Relaxed crystal structures

BaSbAsO6 (P312), relaxed in r2SCAN:
{"group": "P312", "cell": {"a": 5.124, "c": 5.83}, "sites": [["Ba", "1a", 0, 0, 0], ["As", "1d", "1/3", "2/3", 0.5], ["Sb", "1f", "2/3", "1/3", 0.5], ["O", "6l", 0.3754, 0.9798, 0.3149]]}

CsWAsO6 (P312), relaxed in r2SCAN:
{"group": "P312", "cell": {"a": 5.074, "c": 6.739}, "sites": [["Cs", "1a", 0, 0, 0], ["As", "1d", "1/3", "2/3", 0.5], ["W", "1f", "2/3", "1/3", 0.5], ["O", "6l", 0.389, 0.9888, 0.3427]]}
